Relaxed point defects in AgCd2GaO4 (I-42m)

Each is one defect in a periodic cell, named by the atoms that it adds and removes. Nearby atoms may have rearranged, and its site needn't be the most stable one. Unless it was free, the lattice is the bulk crystal's, which may come from another functional.

Cd in place of one O atom (Ag8Cd17Ga8O31, charge +2), loosely relaxed in r2SCAN:
64
Lattice="-10.362 0 0 0 -10.362 0 -5.181 -5.181 8.8323" pbc="T T T"
Ga -2.541 -7.868 0.104
Ag -5.194 -5.186 0.146
Ga -7.849 -2.515 0.098
Ag -5.114 -10.367 0.22
Ga -2.518 -2.533 0.211
O -6.782 -8.928 0.947
O -8.919 -6.772 0.932
Cd -10.792 -10.783 1.039
O -3.641 -6.715 1.054
O -6.721 -3.632 1.057
O -1.388 -3.591 1.221
O -1.539 -8.908 1.299
O -8.905 -1.522 1.286
O -3.556 -1.409 1.259
Cd -5.299 -7.728 2.086
Cd -7.737 -5.305 2.072
Cd -2.535 -5.209 2.207
Cd -5.213 -2.547 2.227
Cd -10.203 -7.86 2.34
Cd -7.896 -10.193 2.372
Cd -2.791 -10.286 2.724
Cd -10.294 -2.814 2.668
O -11.187 -11.199 3.252
O -4.168 -4.173 3.301
O -6.299 -11.35 3.352
O -11.356 -6.291 3.361
O -4.276 -9.008 3.545
O -6.418 -6.412 3.462
O -9.011 -4.272 3.533
Ag -8.183 -8.169 4.23
Ga -5.262 -5.257 4.336
Ga -5.329 -10.227 4.449
Ga -10.228 -5.319 4.448
Ag -2.68 -2.703 4.429
Ag -7.699 -12.894 4.472
Ga -10.155 -10.173 4.453
Ag -12.888 -7.681 4.497
O -4.031 -11.287 5.296
O -11.285 -4.036 5.313
O -9.213 -11.378 5.484
O -6.485 -9.259 5.525
O -11.358 -9.204 5.466
O -9.255 -6.478 5.522
O -4.14 -6.25 5.47
O -6.253 -4.131 5.466
Cd -5.233 -12.72 6.425
Cd -12.72 -5.238 6.437
Cd -12.898 -10.305 6.63
Cd -5.22 -7.851 6.571
Cd -7.86 -5.204 6.582
Cd -10.292 -12.928 6.659
Cd -7.828 -10.382 6.891
Cd -10.393 -7.804 6.891
O -13.862 -13.866 7.363
Ag -5.028 -5.014 7.417
O -8.823 -14.074 7.85
O -11.807 -11.815 7.804
O -14.033 -8.793 7.816
O -6.635 -11.936 7.912
O -11.914 -6.61 7.918
O -8.799 -8.782 8.027
O -6.598 -6.594 7.956
Ga -12.961 -12.96 8.711
Ag -5.156 -10.312 8.662

Cd in place of one O atom (Ag8Cd17Ga8O31, charge +4, atomic moments summing to 1.8 μB), loosely relaxed in r2SCAN:
64
Lattice="-10.362 0 0 0 -10.362 0 -5.181 -5.181 8.8323" pbc="T T T"
Ag -5.242 -5.236 0.052
Ga -2.579 -2.572 0.101
Ag -10.403 -10.389 0.353
O -1.66 -8.94 0.903
O -8.96 -1.663 0.894
O -3.779 -6.749 1.032
O -6.745 -3.757 1.043
O -1.54 -3.689 1.175
O -3.676 -1.523 1.179
O -6.861 -8.783 1.272
O -8.771 -6.86 1.276
Cd -7.129 -10.902 1.424
Cd -10.903 -7.075 1.364
Cd -2.744 -5.201 2.236
Cd -5.183 -2.73 2.236
Cd -2.609 -10.317 2.341
Cd -10.338 -2.61 2.339
Cd -5.211 -7.783 2.358
Cd -7.776 -5.202 2.358
Cd -8.783 -8.748 2.62
O -6.294 -11.491 3.343
O -11.487 -6.304 3.324
O -11.417 -11.413 3.477
O -4.087 -9.244 3.541
O -6.308 -6.308 3.539
O -9.255 -4.088 3.534
O -4.096 -4.099 3.498
Ga -10.245 -10.254 4.34
Ag -2.588 -2.581 4.294
Ag -7.726 -12.91 4.449
Ga -5.245 -10.399 4.425
Ga -10.409 -5.251 4.416
Ag -12.892 -7.72 4.476
Ga -5.196 -5.19 4.507
Ag -7.736 -7.739 4.957
O -4.149 -11.543 5.396
O -9.185 -11.357 5.382
O -11.349 -9.173 5.367
O -11.549 -4.158 5.391
O -6.324 -9.331 5.506
O -9.335 -6.332 5.494
O -4.049 -6.289 5.472
O -6.293 -4.054 5.481
Cd -10.468 -12.886 6.345
Cd -12.863 -10.475 6.34
Cd -5.199 -7.743 6.604
Cd -7.751 -5.209 6.611
Cd -5.186 -12.958 6.704
Cd -12.97 -5.175 6.706
Cd -7.787 -10.386 6.796
Cd -10.395 -7.78 6.796
O -13.947 -8.984 7.532
O -8.993 -13.981 7.551
O -11.857 -11.864 7.759
O -14.079 -14.07 7.927
O -6.664 -6.671 7.883
O -6.657 -11.879 8.019
O -8.882 -8.871 7.957
O -11.883 -6.64 8.02
Ga -7.99 -13.022 8.727
Ag -5.251 -9.86 8.687
Ga -13.016 -7.977 8.728
Ag -9.94 -5.272 8.682
Ga -12.921 -12.925 8.802

Cd in place of one O atom (Ag8Cd17Ga8O31, charge +5, atomic moments summing to 0.9 μB), loosely relaxed in r2SCAN:
64
Lattice="-10.362 0 0 0 -10.362 0 -5.181 -5.181 8.8323" pbc="T T T"
Ag -5.214 -5.228 0.074
Ga -2.569 -2.561 0.088
Ag -10.39 -10.384 0.488
O -1.625 -8.954 0.922
O -8.971 -1.644 0.918
O -3.761 -6.773 1.028
O -6.757 -3.743 1.033
O -1.545 -3.688 1.169
O -3.667 -1.52 1.173
O -6.857 -8.781 1.265
O -8.771 -6.844 1.265
Cd -7.125 -10.9 1.428
Cd -10.901 -7.057 1.36
Cd -2.747 -5.204 2.219
Cd -5.182 -2.727 2.21
Cd -2.624 -10.319 2.35
Cd -5.212 -7.778 2.35
Cd -7.767 -5.198 2.344
Cd -10.346 -2.631 2.344
Cd -8.747 -8.702 2.611
O -11.488 -6.308 3.331
O -6.303 -11.499 3.355
O -11.445 -11.445 3.494
O -6.327 -6.324 3.541
O -9.239 -4.084 3.549
O -4.094 -4.092 3.481
O -4.089 -9.235 3.556
Ag -2.611 -2.606 4.338
Ag -7.713 -12.937 4.434
Ga -5.252 -10.398 4.425
Ga -10.311 -10.323 4.414
Ag -12.919 -7.708 4.446
Ga -10.403 -5.252 4.412
Ga -5.2 -5.191 4.471
Ag -7.783 -7.782 4.962
O -11.372 -9.152 5.349
O -4.142 -11.547 5.38
O -9.159 -11.381 5.368
O -4.042 -6.289 5.431
O -11.55 -4.144 5.37
O -6.299 -4.043 5.44
O -6.349 -9.311 5.478
O -9.317 -6.351 5.467
Cd -10.454 -12.91 6.389
Cd -12.888 -10.464 6.377
Cd -5.203 -7.725 6.599
Cd -7.73 -5.218 6.609
Cd -5.175 -12.974 6.697
Cd -12.985 -5.164 6.694
Cd -7.775 -10.396 6.809
Cd -10.411 -7.767 6.801
O -8.962 -14.002 7.549
O -13.961 -8.948 7.521
O -11.853 -11.856 7.754
O -14.078 -14.07 7.916
O -8.871 -8.85 7.925
O -6.638 -6.648 7.895
O -6.641 -11.894 8.009
O -11.897 -6.619 8.011
Ga -7.961 -13.045 8.729
Ag -5.236 -9.849 8.705
Ga -13.031 -7.954 8.729
Ag -9.95 -5.265 8.7
Ga -12.924 -12.924 8.79

Cd in place of one O atom (Ag8Cd17Ga8O31, charge +3, atomic moments summing to 0.9 μB), relaxed in r2SCAN:
64
Lattice="-10.362 0 0 0 -10.362 0 -5.181 -5.181 8.8323" pbc="T T T"
Ag -5.235 -5.24 0.075
Ga -2.575 -2.565 0.096
Ag -10.399 -10.388 0.337
O -1.664 -8.941 0.9
O -8.962 -1.67 0.897
O -3.771 -6.758 1.053
O -6.747 -3.753 1.065
O -6.852 -8.774 1.249
O -1.538 -3.683 1.17
O -3.67 -1.52 1.176
O -8.763 -6.852 1.258
Cd -7.137 -10.894 1.417
Cd -10.895 -7.086 1.358
Cd -2.744 -5.193 2.239
Cd -5.174 -2.729 2.243
Cd -2.602 -10.314 2.349
Cd -5.214 -7.783 2.367
Cd -7.771 -5.204 2.367
Cd -10.338 -2.604 2.35
Cd -8.783 -8.75 2.604
O -6.276 -11.475 3.306
O -11.479 -6.297 3.29
O -11.395 -11.388 3.466
O -4.1 -9.258 3.521
O -9.277 -4.115 3.504
O -4.102 -4.107 3.507
O -6.308 -6.311 3.554
Ga -10.222 -10.232 4.343
Ag -2.571 -2.569 4.302
Ag -7.728 -12.908 4.429
Ga -5.25 -10.403 4.417
Ga -10.417 -5.262 4.406
Ag -12.893 -7.708 4.475
Ga -5.196 -5.192 4.528
Ag -7.744 -7.748 4.946
O -4.169 -11.532 5.415
O -9.199 -11.337 5.414
O -11.338 -9.179 5.384
O -11.541 -4.183 5.41
O -6.324 -9.336 5.506
O -9.344 -6.337 5.492
O -4.064 -6.285 5.508
O -6.285 -4.075 5.52
Cd -10.467 -12.884 6.323
Cd -12.859 -10.469 6.316
Cd -5.2 -7.757 6.608
Cd -7.768 -5.211 6.606
Cd -5.197 -12.959 6.702
Cd -12.973 -5.182 6.715
Cd -7.791 -10.387 6.799
Cd -10.402 -7.784 6.798
O -13.943 -8.993 7.543
O -9.002 -13.977 7.556
O -11.857 -11.858 7.732
O -14.075 -14.059 7.92
O -8.874 -8.857 7.947
O -6.669 -6.671 7.871
O -6.662 -11.878 8.026
O -11.886 -6.647 8.032
Ga -7.996 -13.023 8.733
Ag -5.253 -9.874 8.687
Ga -13.016 -7.988 8.744
Ag -9.95 -5.272 8.683
Ga -12.911 -12.912 8.783

Cd in place of one Ag atom (Ag7Cd17Ga8O32, charge +1), loosely relaxed in r2SCAN:
64
Lattice="-10.362 0 0 0 -10.362 0 -5.181 -5.181 8.8323" pbc="T T T"
Ag -5.175 -10.365 0.027
Ga -7.81 -7.814 0.005
Ga -2.549 -2.548 0.008
Ag -10.361 -5.185 0.054
O -6.717 -8.889 1.032
O -1.417 -8.945 0.963
O -8.885 -6.721 1.032
O -3.642 -6.723 1.012
O -6.721 -3.64 1.015
O -1.475 -3.645 1.032
O -3.643 -1.477 1.037
O -8.944 -1.417 0.964
Cd -5.202 -7.764 2.165
Cd -7.761 -5.203 2.163
Cd -2.601 -5.162 2.164
Cd -5.16 -2.601 2.167
Cd -7.756 -10.388 2.259
Cd -2.606 -10.334 2.257
Cd -10.389 -7.756 2.259
Cd -10.335 -2.605 2.257
O -6.243 -11.483 3.379
O -11.434 -11.434 3.359
O -9.291 -9.29 3.359
O -4.116 -9.238 3.381
O -6.263 -6.263 3.371
O -11.484 -6.243 3.378
O -9.239 -4.117 3.377
O -4.095 -4.098 3.375
Ga -10.364 -10.361 4.424
Ga -5.18 -10.361 4.399
Ag -7.778 -7.778 4.401
Ga -10.363 -5.177 4.398
Ga -5.181 -5.18 4.412
Ag -2.582 -2.579 4.398
Ag -7.762 -12.961 4.463
Ag -12.96 -7.761 4.455
O -4.06 -11.41 5.435
O -6.307 -9.31 5.428
O -9.314 -6.303 5.429
O -11.414 -4.056 5.43
O -9.278 -11.445 5.463
O -11.448 -9.277 5.463
O -4.122 -6.243 5.505
O -6.245 -4.118 5.5
Cd -5.159 -12.899 6.558
Cd -5.202 -7.831 6.559
Cd -12.896 -5.163 6.555
Cd -7.825 -5.207 6.556
Cd -10.342 -12.945 6.662
Cd -7.778 -10.382 6.663
Cd -12.945 -10.344 6.666
Cd -10.381 -7.78 6.662
O -14.123 -14.126 7.835
O -8.834 -14.07 7.793
O -11.909 -11.911 7.801
O -6.655 -11.89 7.796
O -14.07 -8.836 7.797
O -8.81 -8.81 7.799
O -11.889 -6.656 7.798
O -6.598 -6.6 7.837
Ga -7.733 -12.993 8.815
Ag -10.359 -10.361 8.831
Ga -12.993 -7.733 8.817
Cd -5.18 -5.181 8.782

Cd in place of one Ga atom (Ag8Cd17Ga7O32, charge -1), loosely relaxed in r2SCAN:
64
Lattice="-10.362 0 0 0 -10.362 0 -5.181 -5.181 8.8323" pbc="T T T"
Ag -10.362 -10.36 0.045
Ag -5.179 -10.362 0.004
Ga -2.585 -7.782 0.019
Ag -10.361 -5.181 0.006
Ga -7.784 -2.582 0.019
O -6.644 -8.829 0.977
O -3.686 -6.679 1.018
O -8.834 -6.644 0.981
O -6.681 -3.683 1.019
O -1.532 -3.717 0.976
O -3.718 -1.525 0.983
O -1.512 -8.853 1.077
O -8.855 -1.508 1.076
Cd -2.644 -10.374 2.177
Cd -7.72 -10.343 2.168
Cd -5.181 -7.765 2.198
Cd -10.352 -7.718 2.172
Cd -7.765 -5.181 2.195
Cd -2.599 -5.181 2.193
Cd -10.381 -2.641 2.168
Cd -5.183 -2.597 2.193
O -11.671 -11.67 3.245
O -9.057 -9.053 3.24
O -6.241 -11.441 3.354
O -4.119 -9.273 3.366
O -11.452 -6.242 3.361
O -6.248 -6.245 3.358
O -9.284 -4.121 3.354
O -4.115 -4.112 3.356
Cd -10.354 -10.369 4.371
Ga -5.185 -10.359 4.417
Ag -2.651 -7.709 4.434
Ga -10.368 -5.178 4.415
Ga -5.184 -5.175 4.413
Ag -7.718 -2.645 4.394
Ag -7.718 -7.716 4.475
Ag -2.651 -2.646 4.478
O -4.13 -11.437 5.484
O -6.244 -9.28 5.479
O -9.287 -6.233 5.479
O -4.122 -6.238 5.48
O -11.444 -4.12 5.479
O -6.252 -4.108 5.469
O -9.074 -11.643 5.572
O -11.639 -9.082 5.56
Cd -5.181 -12.96 6.637
Cd -12.99 -10.339 6.647
Cd -5.183 -7.765 6.637
Cd -10.384 -7.731 6.649
Cd -12.958 -5.179 6.64
Cd -7.764 -5.182 6.633
Cd -10.343 -12.991 6.654
Cd -7.73 -10.381 6.662
O -8.832 -14.077 7.842
O -14.046 -14.044 7.816
O -11.872 -11.866 7.755
O -6.648 -11.894 7.848
O -14.076 -8.831 7.842
O -8.855 -8.847 7.757
O -6.678 -6.674 7.815
O -11.893 -6.649 7.847
Ga -12.943 -12.939 8.811
Ag -10.361 -10.361 8.765
Ga -7.782 -7.775 8.813

Ga in place of one O atom (Ag8Cd16Ga9O31, charge +3), loosely relaxed in r2SCAN:
64
Lattice="-10.362 0 0 0 -10.362 0 -5.181 -5.181 8.8323" pbc="T T T"
Ga -2.472 -7.923 0.048
Ag -0.061 -5.114 0.089
Ga -7.928 -2.453 0.066
Ag -5.13 -10.405 0.21
Ga -2.571 -2.596 0.356
O -6.757 -8.895 0.906
O -8.895 -6.75 0.886
Ga -10.808 -10.822 1.012
O -1.307 -9.111 1.073
O -3.519 -6.842 1.114
O -6.841 -3.515 1.114
O -9.099 -1.295 1.099
O -3.638 -1.455 1.336
O -1.44 -3.64 1.366
Cd -7.718 -5.282 2.038
Cd -5.281 -7.708 2.063
Cd -7.88 -10.134 2.328
Cd -10.14 -7.873 2.3
Cd -2.551 -5.309 2.318
Cd -5.28 -2.577 2.305
Cd -2.816 -10.266 2.676
Cd -10.331 -2.805 2.774
O -11.098 -11.072 2.91
O -4.217 -4.236 3.319
O -6.341 -11.295 3.378
O -11.297 -6.374 3.393
O -4.258 -8.997 3.533
O -6.449 -6.434 3.45
O -9.006 -4.276 3.531
Ag -8.142 -8.132 4.223
Ga -10.127 -10.113 4.333
Ag -7.629 -2.587 4.323
Ga -5.307 -5.302 4.379
Ga -5.324 -10.188 4.462
Ga -10.192 -5.352 4.463
Ag -2.785 -2.771 4.523
Ag -12.932 -7.641 4.582
O -9.261 -11.401 5.331
O -4.022 -11.275 5.278
O -11.274 -4.024 5.251
O -11.372 -9.231 5.373
O -4.191 -6.262 5.55
O -6.259 -4.177 5.543
O -6.473 -9.229 5.562
O -9.228 -6.483 5.581
Cd -5.232 -12.714 6.408
Cd -12.707 -5.224 6.412
Cd -10.266 -12.924 6.623
Cd -12.912 -10.269 6.632
Cd -5.268 -7.835 6.679
Cd -7.832 -5.242 6.66
Cd -7.87 -10.433 6.799
Cd -10.421 -7.847 6.87
O -13.8 -13.807 7.297
Ag -4.972 -4.959 7.531
O -11.741 -11.75 7.806
O -14.077 -8.808 7.846
O -8.835 -14.096 7.855
O -6.645 -11.934 7.855
O -11.935 -6.616 7.882
O -8.754 -8.777 8.01
O -6.511 -6.525 8.368
Ga -12.919 -12.921 8.666
Ag -10.295 -10.333 8.81

Ga in place of one O atom (Ag8Cd16Ga9O31, charge +5), relaxed in r2SCAN:
64
Lattice="-10.362 0 0 0 -10.362 0 -5.181 -5.181 8.8323" pbc="T T T"
Ga -2.467 -7.865 0.012
Ag -0.198 -5.216 0.038
Ga -7.91 -2.48 0.047
Ag -5.034 -5.096 0.09
Ga -2.602 -2.619 0.242
O -8.89 -6.743 0.926
Ga -10.776 -10.787 1.007
O -1.299 -9.084 1.049
O -6.741 -8.862 0.955
O -3.422 -6.764 1.131
O -6.783 -3.451 1.128
O -9.084 -1.302 1.105
O -3.744 -1.509 1.155
O -1.512 -3.703 1.253
Cd -5.211 -7.674 1.989
Cd -7.667 -5.255 1.971
Cd -7.451 -10.492 2.069
Cd -10.509 -7.475 2.069
Cd -2.943 -10.259 2.331
Cd -2.628 -5.207 2.439
Cd -5.165 -2.669 2.367
Cd -10.271 -2.904 2.464
O -11.201 -11.157 2.843
O -6.237 -6.248 3.297
O -4.261 -9.049 3.425
O -9.05 -4.329 3.439
O -6.265 -11.442 3.548
O -11.441 -6.341 3.583
O -4.034 -4.043 3.635
Ag -7.713 -2.685 4.227
Ga -5.228 -5.214 4.438
Ga -5.223 -10.206 4.473
Ga -10.22 -5.279 4.492
Ga -10.716 -10.684 4.567
Ag -13.064 -7.756 4.659
Ag -7.551 -7.523 4.706
Ag -12.836 -12.834 4.765
O -9.334 -11.529 5.336
O -3.936 -11.267 5.325
O -11.268 -3.954 5.305
O -11.509 -9.315 5.407
O -6.374 -9.271 5.572
O -9.281 -6.387 5.633
O -4.209 -6.287 5.588
O -6.3 -4.19 5.573
Cd -5.225 -12.747 6.298
Cd -12.748 -5.21 6.33
Cd -7.889 -10.45 6.661
Cd -7.816 -5.23 6.746
Cd -10.291 -12.969 6.801
Cd -12.999 -10.285 6.849
Cd -10.428 -7.893 6.771
Cd -5.273 -7.824 6.759
O -13.798 -13.796 7.314
Ag -4.96 -4.922 7.551
O -6.674 -11.967 7.723
O -8.732 -8.789 7.845
O -11.998 -6.673 7.771
O -11.732 -11.73 7.939
O -8.86 -14.134 7.985
O -14.173 -8.847 7.991
O -6.489 -6.505 8.384
Ga -12.942 -12.943 8.707
Ag -10.412 -5.316 8.662

Ga in place of one Ag atom (Ag7Cd16Ga9O32, charge +2), loosely relaxed in r2SCAN:
64
Lattice="-10.362 0 0 0 -10.362 0 -5.181 -5.181 8.8323" pbc="T T T"
Ga -7.92 -7.924 0.034
Ga -2.438 -2.44 0.04
Ag -5.178 -10.366 0.052
Ag -10.363 -5.185 0.065
O -1.205 -9.157 0.867
O -9.16 -1.201 0.867
O -6.781 -8.961 1.037
O -8.959 -6.786 1.037
O -3.539 -6.823 0.964
O -1.403 -3.582 1.042
O -6.825 -3.535 0.967
O -3.578 -1.403 1.041
Cd -5.193 -7.806 2.064
Cd -7.802 -5.195 2.061
Cd -2.559 -5.172 2.069
Cd -5.167 -2.562 2.067
Cd -7.803 -10.39 2.351
Cd -2.556 -10.334 2.35
Cd -10.389 -7.805 2.351
Cd -10.334 -2.557 2.351
O -6.272 -6.274 3.216
O -4.09 -4.093 3.222
O -6.233 -11.489 3.361
O -4.119 -9.227 3.365
O -11.494 -6.242 3.367
O -9.232 -4.127 3.358
O -11.427 -11.427 3.498
O -9.295 -9.297 3.498
Ga -5.185 -5.184 4.248
Ag -7.825 -12.898 4.442
Ga -5.179 -10.358 4.389
Ag -12.894 -7.83 4.447
Ga -10.361 -5.18 4.388
Ag -7.719 -7.716 4.459
Ag -2.645 -2.641 4.463
Ga -10.361 -10.361 4.586
O -4.122 -6.246 5.342
O -6.247 -4.119 5.338
O -4.062 -11.406 5.441
O -6.303 -9.31 5.435
O -9.316 -6.299 5.44
O -11.412 -4.06 5.434
O -9.275 -11.448 5.624
O -11.446 -9.277 5.629
Cd -5.156 -12.976 6.463
Cd -5.204 -7.752 6.47
Cd -12.975 -5.16 6.461
Cd -7.747 -5.21 6.469
Cd -10.342 -13.008 6.759
Cd -7.716 -10.38 6.759
Cd -13.007 -10.342 6.766
Cd -10.38 -7.717 6.764
O -8.761 -14.156 7.792
O -12.034 -12.036 7.793
O -6.568 -11.963 7.791
O -14.156 -8.761 7.798
O -8.687 -8.688 7.797
O -11.965 -6.568 7.793
O -14.341 -14.343 7.957
O -6.379 -6.381 7.963
Ga -7.617 -13.106 8.781
Ag -10.361 -10.361 8.786
Ga -13.109 -7.613 8.785
Ga -5.18 -5.177 8.822

Ga in place of one Cd atom (Ag8Cd15Ga9O32, charge +1), relaxed in r2SCAN:
64
Lattice="-10.362 0 0 0 -10.362 0 -5.181 -5.181 8.8323" pbc="T T T"
Ag -5.175 -10.344 0.049
Ga -7.853 -7.856 0.026
Ga -2.513 -7.68 0.025
Ag -5.181 -5.2 0.046
Ga -2.575 -2.628 0.046
Ga -7.79 -2.542 0.042
O -6.706 -3.687 1.025
O -3.661 -1.489 1.033
O -6.732 -8.893 1.059
O -3.629 -6.644 1.062
O -1.489 -3.699 1.09
O -8.869 -1.477 1.096
O -1.335 -8.617 1.181
O -9.033 -6.925 1.184
Cd -2.542 -10.301 2.114
Cd -5.177 -7.773 2.144
Cd -7.817 -5.24 2.108
Ga -10.365 -7.771 2.205
Cd -5.186 -2.589 2.203
Cd -7.839 -10.323 2.3
Cd -2.52 -5.209 2.296
Cd -10.361 -2.59 2.256
O -9.512 -9.1 3.226
O -11.214 -6.44 3.226
O -4.071 -9.27 3.306
O -6.285 -6.268 3.297
O -11.484 -11.404 3.357
O -6.283 -11.44 3.373
O -9.235 -4.138 3.353
O -4.079 -4.096 3.371
Ag -12.912 -12.957 4.43
Ag -7.815 -12.944 4.447
Ga -10.449 -10.275 4.384
Ga -5.151 -10.349 4.357
Ga -10.274 -5.262 4.381
Ga -5.212 -5.187 4.353
Ag -12.994 -7.783 4.493
Ag -7.727 -7.752 4.474
O -9.338 -11.371 5.394
O -4.07 -11.418 5.421
O -6.254 -9.271 5.397
O -4.112 -6.265 5.399
O -11.387 -4.166 5.39
O -6.297 -4.122 5.414
O -11.48 -9.221 5.49
O -9.244 -6.319 5.486
Cd -5.182 -12.954 6.519
Cd -10.366 -12.949 6.63
Cd -7.776 -10.353 6.577
Cd -5.188 -7.765 6.602
Cd -12.947 -5.186 6.572
Cd -12.952 -10.366 6.665
Cd -10.361 -7.768 6.725
Cd -7.777 -5.171 6.666
O -14.092 -14.074 7.759
O -6.629 -11.825 7.763
O -8.832 -8.885 7.821
O -14.044 -8.823 7.822
O -6.685 -6.703 7.83
O -11.891 -6.649 7.819
O -8.788 -13.974 7.852
O -11.94 -11.92 7.857
Ag -5.149 -10.33 8.655
Ag -5.196 -5.213 8.676
